Relaxed structures: amorphous SiO2/HfO2 with an oxide layer of 75% Bi and 25% B

Each slab has the added oxide between SiO2 below and HfO2 above. Learned potentials melted, quenched and relaxed it. DFT then relaxed only its middle, for up to 12 steps.

A slab (B2Bi6Hf24O108Si24), relaxed in r2SCAN:
164
Lattice="10.5 0 0 0 10.5 0 0 0 29" pbc="T T F"
O 4.016 4.548 5.113
O 1.372 5.433 5.232
O 9.2 5.596 5.185
O 5.059 8.904 5.193
O 6.581 5.103 5.319
O 3.246 7.139 5.292
O 7.426 7.683 5.358
O 7.062 10.428 5.431
O 5.934 2.507 5.476
O 8.515 2.015 5.58
O 2.529 9.743 5.571
Si 2.9 5.617 5.7
O 0.161 3.307 5.753
Si 5.436 4.038 5.784
Si 7.759 6.128 5.767
O 0.315 0.647 5.882
Si 0.003 4.905 5.906
Si 3.629 8.592 5.864
Si 6.535 8.962 5.859
Si 7.073 1.446 6.01
Si 9.963 1.967 6.282
Si 1.467 10.311 6.655
O 2.956 5.472 7.325
O 5.168 4.098 7.399
O 7.894 6.068 7.378
O 0.84 8.974 7.374
O 10.377 5.223 7.505
O 3.792 8.636 7.5
O 6.391 8.9 7.499
O 7.075 1.338 7.629
O 2.117 0.875 7.729
O 9.82 1.981 7.902
O 5.305 6.587 7.859
Si 4.356 5.309 8.124
O 4.625 1.343 8.208
Si 5.158 8.145 8.241
Si 9.157 5.873 8.357
Si 3.108 1.615 8.749
O 9.591 7.402 8.732
O 2.663 3.168 8.828
Si 10.426 8.812 8.793
Si 6.058 1.392 8.923
O 9.36 10.109 8.919
Si 9.562 1.205 9.274
O 9.255 4.856 9.595
O 4.394 4.994 9.722
O 4.924 8.156 9.835
O 6.551 0.197 9.884
O 8.443 2.257 9.953
O 5.695 2.581 9.994
O 0.806 8.758 10.146
O 2.94 0.997 10.243
O 0.284 1.191 10.3
Bi 1.736 4.453 10.261
Si 8.429 3.8 10.507
Si 5.502 4.061 10.545
O 7.012 4.61 10.498
O 7.193 8.404 11.109
Si 1.65 1.326 11.191
Si 5.568 8.093 11.331
Si 6.845 10.025 11.326
O 1.649 2.916 11.557
O 9.134 3.808 11.924
O 4.936 4.178 12.039
O 5.377 9.603 12.01
O 7.932 0.29 12.188
O 2.758 5.673 12.2
O 5.14 6.812 12.184
Bi 0.218 9.184 12.17
O 0.243 5.45 12.333
O 1.62 0.22 12.354
B 9.624 4.758 12.809
Si 4.311 5.511 12.788
B 8.309 1.346 13.078
Si 1.469 6.127 13.22
O 1.368 7.729 13.169
O 7.316 2.228 13.404
O 9.597 1.354 13.47
O 3.002 2.654 13.759
Bi 4.702 1.518 13.86
O 9.053 4.998 13.98
O 4.328 5.268 14.334
O 1.648 5.42 14.63
Bi 7.411 3.847 14.861
O 4.031 10.457 15.061
Hf 2.87 3.886 15.258
Hf 10.209 1.107 15.419
O 8.921 10.097 15.458
O 4.878 2.777 15.634
O 1.405 10.393 15.74
O 8.706 2.584 15.846
O 1.25 2.698 15.829
Si 2.933 0.029 16.209
Bi 8.283 8.385 16.503
O 3.134 1.283 17.292
O 6.342 6.533 17.327
O 3.333 9.337 17.333
O 3.094 3.898 17.408
O 10.144 1.273 17.521
O 6.771 3.888 17.512
O 3.362 6.659 17.539
Bi 1.441 7.857 17.499
O 6.583 9.193 17.505
O 6.714 1.398 17.587
Hf 5.071 2.591 17.733
O 9.93 8.913 17.707
O 10.162 3.858 17.766
Hf 1.332 2.631 17.895
Hf 8.417 2.584 17.937
Hf 4.987 7.762 17.974
O 8.536 6.346 18.791
O 1.252 6.297 18.934
Hf 3.213 5.241 19.047
Hf 6.742 5.365 18.955
Hf 10.063 10.353 19.123
Hf 6.72 10.475 19.112
Hf 3.176 0.033 19.162
O 4.852 1.17 19.231
Hf 10.06 5.228 19.189
O 1.441 1.109 19.279
O 8.462 1.162 19.378
O 4.876 3.887 19.373
O 1.517 9.06 19.395
O 4.973 6.424 19.487
O 1.566 3.862 19.565
O 8.346 3.884 19.591
O 4.886 9.138 19.552
O 8.346 9.226 19.658
O 3.167 5.023 21.211
O 6.669 5.024 21.211
O 10.167 5.023 21.21
O 3.166 10.275 21.223
O 6.669 10.274 21.221
O 10.165 10.275 21.226
O 3.167 2.494 21.41
O 6.664 2.496 21.411
O 10.165 2.496 21.412
O 3.167 7.749 21.415
O 6.666 7.748 21.414
O 10.167 7.748 21.416
Hf 1.417 3.61 21.692
Hf 4.916 3.609 21.695
Hf 8.415 3.61 21.693
Hf 1.417 8.863 21.708
Hf 4.917 8.861 21.705
Hf 8.416 8.862 21.706
Hf 3.166 1.026 22.805
Hf 6.666 1.024 22.804
Hf 10.165 1.028 22.806
Hf 3.166 6.271 22.797
Hf 6.666 6.271 22.797
Hf 10.166 6.27 22.797
O 1.416 2.171 23.222
O 4.915 2.169 23.225
O 8.414 2.171 23.223
O 1.416 4.975 23.167
O 4.917 4.975 23.168
O 8.419 4.976 23.167
O 1.416 7.415 23.226
O 4.915 7.415 23.227
O 8.414 7.416 23.226
O 1.417 10.229 23.182
O 4.92 10.227 23.179
O 8.414 10.229 23.182

A slab (B2Bi6Hf24O108Si24), relaxed in r2SCAN:
164
Lattice="10.5 0 0 0 10.5 0 0 0 30" pbc="T T F"
O 6.726 3.791 5.418
O 4.233 2.712 5.488
O 1.91 1.123 5.878
O 9.252 4.657 5.915
Si 5.255 3.833 6.104
O 4.84 5.424 6.082
O 0.233 6.815 6.231
O 0.331 9.541 6.253
Si 3.357 1.663 6.404
Si 7.985 3.82 6.446
O 4.16 0.255 6.632
O 8.543 8.26 6.707
O 8.288 2.269 6.765
Si 10.364 5.351 6.87
Si 10.164 8.204 6.866
Si 1.011 0.326 6.979
O 1.026 4.237 7.013
O 6.202 9.382 7.106
O 4.175 7.852 7.238
Si 4.406 6.244 7.448
Si 4.647 9.438 7.485
O 10.489 1.35 7.685
O 2.946 2.609 7.685
O 5.408 3.419 7.7
O 7.623 4.59 7.836
O 3.037 5.492 7.839
Si 7.622 9.087 7.76
Si 8.918 1.454 8.003
Si 2.288 4.052 8.014
O 8.337 10.475 8.097
O 1.908 10.267 8.203
O 9.9 5.67 8.402
O 10.433 8.205 8.481
Si 6.268 4.406 8.69
O 5.475 5.844 8.656
O 4.267 9.809 9.026
O 7.386 8.302 9.145
O 8.599 2.178 9.4
Si 10.288 6.881 9.408
O 1.781 3.933 9.54
Si 2.819 10.347 9.553
O 3.095 1.308 10.142
O 6.602 3.811 10.138
O 1.119 6.532 10.286
Si 7.799 2.827 10.63
O 9.169 7.156 10.561
Si 7.902 8.166 10.648
O 2.082 9.494 10.731
Bi 2.072 2.731 11.156
O 8.302 9.625 11.221
O 7.167 1.596 11.454
O 8.859 3.693 11.489
O 3.893 3.675 11.583
O 6.771 7.473 11.567
Si 1.236 6.396 11.9
Si 7.859 0.346 12.207
Si 1.903 9.238 12.328
O 0.097 5.392 12.461
O 2.667 5.83 12.47
O 1.037 7.869 12.528
Si 3.917 4.777 12.738
Si 9.193 4.638 12.752
O 5.28 5.672 12.832
O 9.204 0.941 12.901
Si 6.643 6.564 12.889
O 7.951 5.632 13.03
O 3.332 9.09 13.025
O 1.063 10.412 13.092
O 6.852 10.274 13.307
Si 10.244 0.319 13.967
O 9.387 3.77 14.082
O 3.674 4.037 14.18
O 6.55 7.475 14.238
Bi 3.784 7.862 14.656
O 9.575 9.618 14.845
O 4.236 1.529 15.036
O 0.252 1.401 15.098
Bi 7.263 9.337 15.072
O 4.87 9.709 15.283
Si 4.242 3.129 15.434
O 1.923 8.12 15.625
B 4.152 0.327 15.675
Bi 0.055 3.427 15.712
O 5.789 3.475 15.721
Bi 6.792 5.106 16.545
O 3.324 3.484 16.705
Bi 1.192 9.67 16.665
O 3.316 0.16 16.771
O 8.788 3.731 16.843
O 4.445 7.316 16.998
O 6.815 7.549 17.146
B 5.576 7.955 17.456
O 5.211 5.035 18.382
O 5.243 8.916 18.478
O 10.292 8.96 18.502
O 2.416 1.85 18.649
O 4.929 1.87 18.648
O 10.212 1.88 18.643
O 7.727 5.405 18.616
O 2.548 5.454 18.616
O 2.476 8.904 18.551
O 7.697 1.864 18.673
Hf 3.603 3.598 18.71
O 10.19 5.502 18.678
O 7.875 9.037 18.842
Hf 3.618 0.256 18.881
Hf 8.897 3.615 18.925
Hf 3.534 7.136 18.877
Hf 8.817 7.179 19.013
Hf 8.863 0.259 19.133
Hf 6.225 5.328 20.141
Hf 1.053 5.393 20.137
Hf 1.066 1.934 20.165
Hf 6.244 1.95 20.16
Hf 1.036 8.915 20.175
Hf 6.364 8.974 20.226
O 2.15 3.672 20.288
O 2.156 0.125 20.384
O 7.412 3.665 20.385
O 7.353 7.125 20.392
O 2.077 7.188 20.392
O 4.817 7.082 20.469
O 4.873 0.068 20.554
O 7.41 0.236 20.574
O 4.851 3.68 20.586
O 10.14 3.655 20.596
O 10.034 7.271 20.605
O 10.135 0.141 20.651
O 0.735 1.913 22.281
O 5.985 1.915 22.28
O 0.733 5.403 22.282
O 5.984 5.405 22.282
O 0.731 8.904 22.278
O 5.981 8.909 22.277
O 3.457 1.905 22.481
O 8.706 1.907 22.475
O 3.455 5.403 22.481
O 8.705 5.406 22.478
O 3.453 8.901 22.475
O 8.704 8.907 22.469
Hf 4.566 0.153 22.762
Hf 9.819 0.157 22.761
Hf 4.572 3.655 22.768
Hf 9.821 3.656 22.765
Hf 4.567 7.153 22.764
Hf 9.818 7.156 22.761
Hf 1.983 1.903 23.868
Hf 7.233 1.905 23.865
Hf 1.981 5.401 23.87
Hf 7.233 5.406 23.867
Hf 1.98 8.899 23.865
Hf 7.232 8.905 23.861
O 0.684 0.157 24.234
O 5.936 0.159 24.234
O 0.688 3.655 24.243
O 5.939 3.658 24.244
O 0.684 7.152 24.237
O 5.936 7.16 24.235
O 3.125 0.148 24.288
O 8.377 0.153 24.286
O 3.131 3.651 24.294
O 8.38 3.654 24.288
O 3.126 7.153 24.292
O 8.377 7.159 24.287

A slab (B2Bi6Hf24O108Si24), relaxed in r2SCAN:
164
Lattice="10.5 0 0 0 10.5 0 0 0 30" pbc="T T F"
O 2.177 1.953 5.238
O 4.917 3.121 5.5
O 10.025 1.533 5.656
O 7.594 2.522 5.752
O 1.139 9.95 5.758
O 7.888 10.375 5.885
Si 1.027 1.058 6.016
Si 3.613 2.255 6.011
O 4.228 0.771 6.185
Si 8.544 1.323 6.301
Si 6.32 3.353 6.337
O 6.665 4.953 6.344
O 7.317 7.693 6.282
O 0.892 7.412 6.497
O 9.104 5.886 6.617
O 3.289 8.769 6.636
O 0.946 4.78 6.839
Si 1.653 8.799 6.805
Si 7.544 6.204 6.925
Si 7.343 9.203 6.885
Si 0.102 6.146 7.146
Si 4.272 9.977 7.154
O 3.107 3.1 7.311
O 5.803 9.532 7.277
O 1.308 1.248 7.622
O 6.145 2.661 7.815
Si 2.081 4.221 7.846
O 8.712 1.345 7.945
O 3.034 5.487 8.202
O 8.376 9.32 8.165
O 1.35 9.315 8.347
O 3.615 0.023 8.539
O 7.179 6.339 8.503
Si 2.012 0.276 8.733
O 10.498 6.438 8.726
Si 8.544 0.18 9.069
O 4.641 7.493 9.143
O 1.226 4.12 9.25
Si 6.359 2.168 9.342
Si 3.668 6.187 9.492
O 7.038 0.677 9.597
Si 6.034 6.68 9.648
Si 0.813 5.579 9.89
O 1.872 0.935 10.14
O 7.394 3.183 10.092
O 5.021 5.413 10.101
O 4.962 2.28 10.188
O 9.63 10.492 10.239
O 2.267 6.289 10.394
O 6.79 7.423 10.875
O 10.347 5.417 11.178
Si 2.062 1.497 11.636
Si 7.723 2.829 11.641
O 1.799 3.059 11.674
Si 9.802 0.511 11.808
O 9.031 1.924 11.752
Si 4.822 2.324 11.821
O 3.619 1.238 12.166
O 0.833 0.653 12.338
O 6.402 2.117 12.325
O 8.074 4.268 12.298
Si 9.31 5.314 12.425
Si 7.091 7.339 12.492
O 4.445 3.692 12.621
O 8.607 6.736 12.692
O 9.078 9.942 12.755
Bi 2.498 4.598 12.968
O 5.942 6.412 13.106
O 7.121 8.764 13.308
O 10.157 4.813 13.719
B 8.099 9.684 13.661
O 9.528 2.193 14.333
O 1.619 3.263 14.426
Bi 5.843 4.863 14.494
Si 0.03 3.43 14.555
O 3.822 5.189 14.718
O 8.066 10.316 14.885
O 1.529 6.983 14.993
B 1.175 8.29 15.331
O 10.342 8.492 15.532
O 2.162 9.168 15.668
O 5.994 6.556 15.936
O 6.799 1.955 15.987
O 10.082 3.674 16.134
Bi 3.286 6.675 16.157
Bi 6.357 10.305 16.241
Hf 8.899 1.903 16.25
O 10.462 0.562 16.634
Bi 2.164 0.729 16.56
Bi 10.329 5.864 16.746
O 7.718 8.324 16.848
Si 6.986 6.908 17.145
O 4.953 4.213 17.192
O 1.915 5.161 17.224
Hf 9.524 9.259 17.157
O 8.04 0.3 17.543
O 8.042 5.726 17.472
O 4.9 1.099 17.749
Hf 6.115 2.737 17.841
O 8.168 2.995 17.905
O 1.408 2.176 18.228
O 10.146 7.607 18.255
O 2.52 10.222 18.398
O 6.137 7.073 18.542
O 3.35 6.981 18.563
O 10.216 4.834 18.736
Hf 4.645 5.375 18.841
Hf 1.532 4.012 18.871
O 9.93 9.924 19.116
Hf 8.296 4.586 19.249
O 6.408 9.786 19.322
O 6.308 4.307 19.364
Hf 4.632 0.404 19.672
Hf 1.141 0.632 19.694
O 3.286 4.272 19.688
Hf 8.15 0.329 19.768
O 6.432 1.778 19.784
O 9.866 1.81 19.977
O 3.003 1.544 20.195
Hf 2.835 7.733 20.313
Hf 10.066 7.93 20.28
Hf 6.337 8.02 20.362
O 8.314 6.278 20.477
O 4.434 9.01 20.504
O 1.301 9.054 20.519
O 1.197 6.395 20.557
O 4.802 6.409 20.647
O 8.252 8.914 20.669
O 1.195 3.681 21.233
O 8.281 3.718 21.248
O 4.764 3.611 21.637
O 4.923 1.076 21.678
O 8.157 1.144 21.696
O 1.11 1.167 21.724
Hf 6.473 2.642 21.847
Hf 9.997 2.626 21.864
Hf 3.007 2.712 21.869
O 2.978 7.134 22.295
O 6.479 7.133 22.29
O 9.992 7.13 22.294
Hf 1.249 5.597 22.494
Hf 4.749 5.6 22.492
Hf 8.254 5.598 22.492
O 2.998 4.611 22.991
O 6.499 4.614 22.989
O 9.998 4.607 22.999
O 2.982 9.705 22.972
O 6.488 9.706 22.96
O 9.982 9.701 22.975
Hf 1.228 0.303 23.519
Hf 4.73 0.306 23.509
Hf 8.231 0.305 23.521
O 2.988 1.641 23.674
O 6.487 1.641 23.676
O 9.989 1.637 23.692
Hf 2.985 8.037 24.101
Hf 6.486 8.042 24.096
Hf 9.989 8.033 24.102
O 1.239 6.782 24.239
O 4.739 6.786 24.233
O 8.239 6.788 24.23
O 1.234 9.223 24.821
O 4.741 9.228 24.812
O 8.228 9.226 24.821

A slab (B2Bi6Hf24O108Si24), relaxed in r2SCAN:
164
Lattice="10.5 0 0 0 10.5 0 0 0 29" pbc="T T F"
O 7.251 0.693 5.112
O 0.292 7.362 5.143
O 4.544 0.043 5.196
O 9.718 9.804 5.228
O 3.735 7.748 5.337
O 1.915 9.595 5.268
O 5.562 2.706 5.586
O 0.119 4.393 5.561
Si 5.759 1.071 5.749
Si 0.486 8.895 5.713
Si 3.477 9.357 5.718
Si 8.717 0.44 5.844
O 9.642 1.796 5.843
O 4.323 5.068 5.843
Si 0.344 5.976 6.04
Si 3.5 6.407 6.299
Si 5.507 4.121 6.458
O 1.92 6.02 6.517
Si 10.071 3.192 6.555
O 6.832 5.11 6.59
O 9.479 6.137 6.969
O 5.866 0.78 7.346
O 8.721 3.647 7.32
O 0.529 8.757 7.347
O 3.595 9.379 7.346
O 8.28 10.356 7.316
Si 8.234 5.179 7.457
O 4.152 6.838 7.726
O 6.113 8.684 7.732
O 0.654 3.058 7.771
O 5.189 3.599 7.966
Si 6.819 10.139 7.999
Si 4.563 8.34 8.15
O 0.574 0.648 8.343
Si 0.458 9.596 8.719
O 7.785 5.659 8.977
Si 0.372 2.091 9.065
O 6.92 2.577 9.387
Si 5.431 3.188 9.472
O 1.828 9.117 9.618
O 7.069 10.261 9.588
O 4.334 8.537 9.69
O 9.773 9.215 9.709
O 9.435 2.337 9.795
Bi 0.384 6.066 10.023
O 4.412 2.181 10.199
O 1.429 2.407 10.213
O 5.525 4.633 10.249
Si 6.946 5.423 10.399
O 2.311 6.707 10.419
Si 8.026 2.646 10.547
Si 2.929 8.195 10.483
O 7.904 4.221 11.125
O 6.446 6.832 11.111
Si 7.316 10.314 11.192
Si 9.927 8.849 11.335
O 9.885 7.234 11.396
O 7.643 1.401 11.548
O 0.549 4.644 11.469
Si 1.271 3.229 11.632
Si 3.939 2.111 11.788
O 6.056 9.502 11.837
O 3.842 8.056 11.901
O 8.556 9.523 11.872
O 2.869 3.407 11.96
Si 5.498 7.971 11.996
O 0.726 9.446 12.051
O 3.213 0.765 12.208
O 0.479 2.396 12.749
O 5.152 2.685 12.702
Bi 4.588 4.675 13.138
O 5.726 7.45 13.511
Bi 1.525 0.258 13.558
Bi 9.645 3.29 14.406
O 6.347 5.448 14.605
B 6.428 6.866 14.573
O 3.459 4.157 14.705
O 2.982 9.617 14.795
O 0.485 4.686 15.011
O 0.524 8.941 15.172
O 2.676 7.063 15.511
O 7.04 7.574 15.508
O 10.405 1.731 15.551
O 7.04 3.389 15.571
Si 2.021 8.575 15.639
Bi 5.278 9.909 15.557
Bi 8.918 10.103 15.65
B 6.702 4.66 15.78
Hf 2.2 5.06 15.9
O 6.991 0.663 15.984
O 6.661 5.271 16.986
O 5.267 8.546 17.206
O 2.261 8.822 17.237
O 4.629 0.456 17.299
O 1.841 3.402 17.277
O 8.411 8.885 17.284
Hf 7.184 2.243 17.393
O 8.942 3.359 17.367
O 3.627 5.206 17.379
O 8.994 0.803 17.497
O 5.266 2.976 17.536
O 1.787 0.883 17.623
O 1.296 6.288 17.593
O 9.101 6.392 17.689
Hf 7.078 7.263 17.717
Hf 0.118 2.102 17.751
Hf 3.553 7.221 17.894
Hf 3.494 2.091 17.95
Si 10.483 6.979 18.312
O 5.312 6.646 18.567
O 0.089 8.535 18.798
Hf 5.366 4.636 18.896
Hf 8.78 4.622 19.044
Hf 5.252 9.839 19.035
Hf 1.816 9.915 19.009
Hf 8.64 9.956 19.035
O 7.103 3.461 19.143
Hf 1.901 4.676 19.088
O 6.983 0.747 19.208
O 0.139 3.501 19.243
O 6.978 8.706 19.281
O 3.542 8.771 19.334
O 3.551 3.508 19.401
O 0.02 0.646 19.478
O 3.539 0.795 19.537
O 7.307 5.971 19.507
O 0.038 6.009 19.625
O 3.138 6.188 19.618
O 1.776 4.849 21.181
O 5.276 4.847 21.179
O 8.773 4.849 21.182
O 1.777 10.099 21.178
O 5.274 10.096 21.18
O 8.773 10.099 21.177
O 1.776 2.126 21.374
O 5.275 2.122 21.375
O 8.774 2.125 21.373
O 1.774 7.374 21.372
O 5.275 7.371 21.374
O 8.774 7.373 21.373
Hf 0.025 1.011 21.661
Hf 3.524 1.008 21.665
Hf 7.024 1.008 21.664
Hf 0.024 6.259 21.665
Hf 3.523 6.258 21.663
Hf 7.024 6.258 21.665
Hf 1.776 3.594 22.765
Hf 5.276 3.593 22.763
Hf 8.775 3.594 22.765
Hf 1.776 8.844 22.761
Hf 5.275 8.842 22.763
Hf 8.775 8.844 22.761
O 0.025 4.887 23.138
O 3.526 4.885 23.136
O 7.022 4.885 23.137
O 0.024 10.137 23.131
O 3.524 10.135 23.137
O 7.025 10.135 23.136
O 0.025 2.446 23.189
O 3.525 2.444 23.192
O 7.026 2.444 23.19
O 0.025 7.697 23.189
O 3.524 7.693 23.188
O 7.025 7.694 23.19

A slab (B2Bi6Hf24O108Si24), relaxed in r2SCAN:
164
Lattice="10.5 0 0 0 10.5 0 0 0 29" pbc="T T F"
O 6.674 5.241 5.028
O 9.338 4.465 5.168
O 5.724 2.921 5.272
O 8.583 6.984 5.257
O 5.652 0.36 5.401
O 0.932 2.723 5.544
O 3.814 4.537 5.483
O 0.122 8.522 5.5
O 7.84 9.416 5.496
O 5.369 8.294 5.648
O 1.144 0.239 5.742
Si 5.435 4.437 5.727
Si 8.158 5.497 5.657
O 3.397 1.702 5.835
O 3.029 6.829 5.864
Si 9.041 8.372 5.914
Si 5.002 1.686 6.018
Si 0.051 3.935 6.122
Si 6.322 9.556 6.062
Si 1.845 1.586 6.245
O 1.177 5.092 6.344
Si 1.333 9.261 6.346
Si 2.759 5.348 6.446
O 2.973 9.179 6.389
Si 4.019 7.942 6.48
O 5.596 4.886 7.289
O 8.157 5.403 7.285
O 9.838 3.473 7.517
O 8.956 8.503 7.535
O 5.412 1.902 7.563
O 6.14 9.698 7.68
O 1.737 1.59 7.865
O 4.577 7.365 7.916
O 0.969 8.95 7.903
O 3.217 5.222 8.028
Si 8.679 4.283 8.335
Si 4.744 5.787 8.342
Si 9.995 9.21 8.548
O 9.903 0.354 8.598
O 7.448 3.324 8.793
Si 6.146 2.347 8.932
Si 0.741 1.176 9.062
Si 6.012 10.015 9.252
O 6.729 0.954 9.556
O 9.383 5.045 9.578
O 4.942 2.985 9.819
O 5.524 5.706 9.753
O 0.451 2.521 9.903
O 9.74 8.542 9.966
O 4.53 10.188 9.954
O 1.458 0.126 10.087
O 6.721 8.797 10.051
Si 9.336 5.184 11.191
Si 4.252 3.089 11.317
O 2.617 3.362 11.265
Si 6.134 5.478 11.267
Si 1.027 2.919 11.373
O 7.709 4.991 11.478
Si 9.652 8.288 11.546
Si 4.374 -0.001 11.565
Si 6.628 8.487 11.648
O 9.826 6.663 11.728
Si 1.383 10.481 11.699
O 10.426 4.088 11.832
O 4.516 1.585 11.9
O 5.142 4.351 11.934
O 6.096 6.975 11.927
O 2.9 10.06 12.131
O 0.945 1.488 12.221
O 8.181 8.67 12.162
O 0.311 9.302 12.172
O 5.573 9.593 12.269
O 3.604 3.527 14.182
Bi 7.96 0.702 14.341
O 6.06 1.505 14.484
O 1.835 2.115 15.036
B 3.097 2.602 15.018
Bi 5.482 3.887 15.368
O 7.088 9.585 15.39
Bi 0.63 0.109 15.591
Bi 0.388 7.282 15.555
Bi 5.011 0.09 15.718
Bi 0.236 3.896 15.742
O 8.572 1.9 15.888
O 1.766 5.431 15.928
O 2.166 9.236 15.908
O 6.953 5.958 15.987
O 3.977 2.163 16.061
O 9.599 9.034 16.085
O 9.595 5.711 16.202
O 4.635 5.772 16.281
B 5.782 6.535 16.416
O 5.896 7.733 17.105
Hf 7.764 9.102 17.323
O 6.304 0.538 17.372
O 6.548 3.654 17.45
O 1.247 3.482 17.548
O 1.12 0.523 17.596
O 0.998 7.47 17.557
Hf 8.049 5.446 17.673
O 9.169 3.706 17.755
Hf 2.647 5.56 17.787
O 3.739 0.239 17.866
Hf 7.878 2.04 17.944
O 8.83 0.22 17.977
O 3.746 3.829 17.956
O 3.534 7.358 17.998
O 8.639 7.385 17.984
Hf 2.492 9.053 18.016
Hf 2.667 2.042 18.163
O 6.452 5.696 19.007
O 6.487 9.096 19.13
Hf 5.322 3.9 19.245
O 1.223 5.516 19.22
Hf 5.215 7.395 19.218
Hf 5.322 0.288 19.284
Hf 10.385 0.283 19.336
Hf 0.076 3.785 19.313
Hf 10.295 7.359 19.278
O 6.471 2.061 19.451
O 1.179 9.121 19.463
O 1.255 2.043 19.613
O 3.971 2.04 19.726
O 9.187 2.084 19.693
O 9.217 5.517 19.665
O 4.042 5.582 19.743
O 3.973 9.1 19.748
O 9.256 9.06 19.835
O 5.132 0.312 21.394
O 10.384 0.321 21.399
O 5.126 3.816 21.389
O 10.377 3.83 21.396
O 5.134 7.311 21.397
O 10.385 7.335 21.406
O 2.603 0.319 21.591
O 7.853 0.32 21.595
O 2.597 3.819 21.582
O 7.849 3.825 21.589
O 2.604 7.322 21.594
O 7.855 7.324 21.601
Hf 3.713 2.07 21.871
Hf 8.963 2.074 21.876
Hf 3.717 5.568 21.872
Hf 8.967 5.574 21.885
Hf 3.719 9.069 21.878
Hf 8.972 9.074 21.89
Hf 1.13 0.323 22.984
Hf 6.379 0.317 22.982
Hf 1.129 3.822 22.979
Hf 6.375 3.818 22.977
Hf 1.135 7.324 22.989
Hf 6.38 7.316 22.985
O 5.078 2.069 23.348
O 10.329 2.081 23.35
O 2.273 2.073 23.401
O 7.52 2.07 23.401
O 2.279 5.568 23.4
O 5.082 5.561 23.351
O 7.525 5.567 23.41
O 10.336 5.578 23.359
O 2.278 9.074 23.406
O 5.083 9.065 23.355
O 7.525 9.07 23.412
O 10.335 9.082 23.37

A slab (B2Bi6Hf24O108Si24), relaxed in r2SCAN:
164
Lattice="10.5 0 0 0 10.5 0 0 0 29" pbc="T T F"
O 9.456 5.36 5.161
O 6.75 5.894 5.182
O 4.896 7.964 5.156
O 4.37 0.25 5.457
O 1.628 4.806 5.543
O 0.571 7.324 5.457
O 4.18 5.397 5.614
O 2.514 9.02 5.558
Si 5.356 6.507 5.776
O 6.089 2.103 5.923
O 3.513 2.834 5.902
Si 0.357 5.767 5.896
Si 4.083 9.208 5.881
O 0.042 10.028 5.911
Si 8.049 5.33 5.987
Si 1.043 8.726 6.117
Si 3.06 4.377 6.215
Si 4.574 1.642 6.275
O 7.927 3.803 6.496
O 8.487 1.21 6.692
Si 7.349 2.369 6.904
Si 9.803 0.37 7.115
O 8.207 6.273 7.308
O 5.62 6.753 7.358
O 0.142 5.611 7.517
O 4.476 9.098 7.462
O 1.114 8.47 7.71
O 0.369 1.413 7.819
O 2.906 4.525 7.839
O 4.504 1.344 7.88
O 9.441 9.755 8.243
Si 4.758 7.742 8.296
O 6.78 2.412 8.44
Si 9.351 6.058 8.422
O 3.315 7.041 8.462
Si 0.017 8.71 8.867
Si 5.6 1.512 9.062
Si 2.928 5.545 9.101
O 9.68 7.407 9.239
Si 0.654 1.986 9.338
O 6.423 0.229 9.64
O 8.729 5.149 9.594
O 2.212 2.316 9.667
O 10.317 3.308 9.685
O 5.204 8.006 9.844
O 1.022 9.113 10.023
O 3.788 4.571 10.129
O 1.664 5.879 10.063
O 10.494 0.914 10.337
O 4.796 2.17 10.267
Si 3.426 2.992 10.567
Si 9.45 4.222 10.7
Si 6.934 0.048 11.176
Si 4.739 8.454 11.343
O 8.481 9.965 11.302
Si 1.488 8.814 11.51
O 3.141 8.902 11.472
O 8.328 3.536 11.63
Si 9.883 0.293 11.672
O 10.427 4.99 11.734
Si 1.274 5.871 11.672
O 5.738 9.647 11.816
O 6.924 1.415 12.023
O 0.933 7.42 12.043
O 3.188 2.89 12.139
O 0.6 9.92 12.339
O 5.018 7.338 12.478
O 9.459 1.438 12.711
Si 8.087 2.337 12.7
O 2.385 5.486 12.74
Bi 4.284 4.84 13.226
Bi 3.335 0.628 13.419
Si 5.21 7.713 14.138
O 7.688 2.729 14.195
Bi 8.797 8.441 14.55
O 4.301 9.048 14.456
O 4.72 1.731 14.59
O 9.257 6.456 14.613
O 6.735 7.836 14.57
O 1.88 10.264 14.746
O 2.454 2.213 14.802
O 4.537 6.388 14.777
B 3.757 2.623 14.974
O 4.031 3.937 15.213
O 9.807 1.303 15.539
O 7.298 10.228 15.567
Hf 7.972 1.556 15.869
Bi 2.665 8.728 15.988
Hf 1.151 1.304 16.215
Bi 9.405 5.085 16.164
O 9.998 8.738 16.38
Bi 5.555 4.664 16.921
O 1.185 3.148 17.027
O 7.57 3.153 17.069
O 7.763 5.992 17.154
O 0.218 6.516 17.164
B 0.104 7.915 17.234
O 4.576 8.505 17.219
Hf 6.183 9.732 17.168
O 5.025 0.804 17.291
O 2.29 10.431 17.263
O 7.716 0.745 18.041
O 0.296 1.081 18.134
O 4.339 6.048 18.148
O 0.87 8.297 18.328
O 7.555 8.472 18.313
O 4.395 3.306 18.387
O 9.945 4.614 18.767
Hf 0.69 2.966 18.908
Hf 4.297 0.995 19.107
Hf 7.6 2.848 19.061
Hf 7.671 6.48 19.081
O 6.658 4.637 19.192
Hf 0.71 6.198 19.249
Hf 4.284 8.127 19.18
O 5.638 9.812 19.319
Hf 1.115 10.214 19.277
O 1.994 4.527 19.436
Hf 3.928 4.805 19.579
O 3.09 9.71 19.552
Hf 7.914 10.013 19.601
O 2.366 1.766 19.767
O 6.047 1.893 19.893
O 9.35 2.28 19.873
O 2.633 6.998 19.87
O 9.459 6.991 19.874
O 5.943 7.183 19.925
O 9.747 9.719 19.872
O 0.749 0.582 21.478
O 4.259 0.582 21.479
O 7.75 0.581 21.482
O 0.749 5.833 21.478
O 4.256 5.833 21.48
O 7.75 5.83 21.482
O 0.748 3.106 21.671
O 4.251 3.107 21.673
O 7.748 3.106 21.679
O 0.751 8.357 21.67
O 4.253 8.357 21.674
O 7.751 8.356 21.676
Hf 2.501 1.993 21.962
Hf 6 1.99 21.967
Hf 9.498 1.991 21.965
Hf 2.501 7.243 21.962
Hf 6.002 7.24 21.966
Hf 9.5 7.242 21.964
Hf 0.75 4.577 23.06
Hf 4.251 4.577 23.062
Hf 7.75 4.576 23.065
Hf 0.752 9.827 23.061
Hf 4.254 9.827 23.063
Hf 7.753 9.826 23.065
O 2.502 0.62 23.431
O 6.001 0.617 23.441
O 9.501 0.619 23.437
O 2.499 5.869 23.432
O 6 5.867 23.439
O 9.499 5.869 23.436
O 2.499 3.429 23.486
O 5.997 3.426 23.492
O 9.501 3.428 23.489
O 2.501 8.679 23.487
O 6.002 8.676 23.492
O 9.504 8.678 23.488
